Relaxed structures: Im-3m Li(110) on Pm-3m ThTe(110)

8 cells of Li(110) on 3 of ThTe(110), with [001] along [1-11]; the film is strained by −4.0% and −4.0% in the plane and +2.3% along its normal. The learned potential PET-MAD placed the film on the substrate, for up to three pairs of terminations. DFT then relaxed up to 6 Å on each side of the interface, with the rest of the substrate held and the rest of the film rigid, and the same atoms of each slab alone.

The interface (Li40Te15Th15), relaxed in r2SCAN+rVV10:
70
Lattice="3.852 5.4475 0 -7.704 5.4475 0 0 0 38.4" pbc="T T F"
Te -1.936 2.73 7.57
Te 1.916 2.73 7.57
Te -1.936 8.178 7.57
Th -3.866 5.456 7.908
Th -0.014 5.456 7.908
Th 3.838 5.456 7.908
Th -3.857 2.727 10.386
Th -0.005 2.727 10.386
Te -5.784 5.449 10.444
Te -1.932 5.449 10.444
Te 1.92 5.449 10.444
Th -3.857 8.175 10.386
Th 0 0 13.123
Te -1.926 2.724 13.123
Te 1.926 2.724 13.123
Th -3.852 5.447 13.123
Th 0 5.448 13.123
Te -1.926 8.171 13.123
Te -5.777 5.447 15.802
Te -1.924 5.442 15.807
Te 1.925 5.444 15.796
Th 0.002 2.721 15.874
Th -3.852 8.172 15.872
Th 0.002 8.164 15.871
Th -3.852 5.438 18.443
Th -0.008 5.45 18.448
Th -3.851 10.888 18.434
Te -1.922 2.69 18.593
Te 1.923 2.736 18.593
Te -1.932 8.17 18.609
Li -4.96 3.985 21.13
Li -1.904 4.056 21.061
Li -5.621 6.747 21.079
Li -2.51 6.783 21.115
Li 1.087 4.015 21.168
Li -0.838 1.347 21.251
Li 0.292 6.884 21.332
Li -3.864 9.333 21.265
Li -3.706 5.356 23.353
Li -0.801 5.329 23.494
Li -6.599 5.359 23.539
Li 2.08 5.346 23.628
Li 0.19 2.644 23.669
Li -2.7 2.692 23.732
Li -4.627 8.039 23.696
Li -1.736 8.077 23.708
Li -0.765 1.253 26.151
Li -4.617 3.977 26.151
Li -1.728 3.977 26.151
Li 1.161 3.977 26.151
Li -5.58 6.701 26.151
Li -2.691 6.701 26.151
Li 0.198 6.701 26.151
Li -3.654 9.425 26.151
Li -2.686 2.62 28.606
Li 0.203 2.62 28.606
Li -6.538 5.344 28.606
Li -3.649 5.344 28.606
Li -0.76 5.344 28.606
Li 2.129 5.344 28.606
Li -4.612 8.068 28.606
Li -1.723 8.068 28.606
Li -0.774 1.274 31.005
Li -4.626 3.997 31.005
Li -1.737 3.997 31.005
Li 1.152 3.997 31.005
Li -5.589 6.721 31.005
Li -2.7 6.721 31.005
Li 0.189 6.721 31.005
Li -3.663 9.445 31.005

The strained slab of Im-3m Li(110) alone (Li40), relaxed in r2SCAN+rVV10:
40
Lattice="3.852 5.4475 0 -7.704 5.4475 0 0 0 23.04" pbc="T T F"
Li -0.728 1.238 6.669
Li -4.58 3.962 6.669
Li -1.691 3.962 6.669
Li 1.198 3.962 6.669
Li -5.543 6.685 6.669
Li -2.654 6.685 6.669
Li 0.235 6.685 6.669
Li -3.617 9.409 6.669
Li -2.641 2.586 9.067
Li 0.248 2.586 9.067
Li -6.493 5.309 9.067
Li -3.604 5.309 9.067
Li -0.715 5.309 9.067
Li 2.174 5.309 9.067
Li -4.567 8.033 9.067
Li -1.678 8.033 9.067
Li -0.718 1.216 11.517
Li -4.57 3.94 11.517
Li -1.681 3.94 11.517
Li 1.208 3.94 11.517
Li -5.533 6.663 11.517
Li -2.644 6.663 11.517
Li 0.245 6.663 11.517
Li -3.607 9.387 11.517
Li -2.639 2.583 13.972
Li 0.25 2.583 13.972
Li -6.491 5.307 13.972
Li -3.602 5.307 13.972
Li -0.713 5.307 13.972
Li 2.176 5.307 13.972
Li -4.565 8.03 13.972
Li -1.676 8.03 13.972
Li -0.727 1.236 16.371
Li -4.579 3.96 16.371
Li -1.69 3.96 16.371
Li 1.199 3.96 16.371
Li -5.542 6.684 16.371
Li -2.653 6.684 16.371
Li 0.236 6.684 16.371
Li -3.616 9.408 16.371
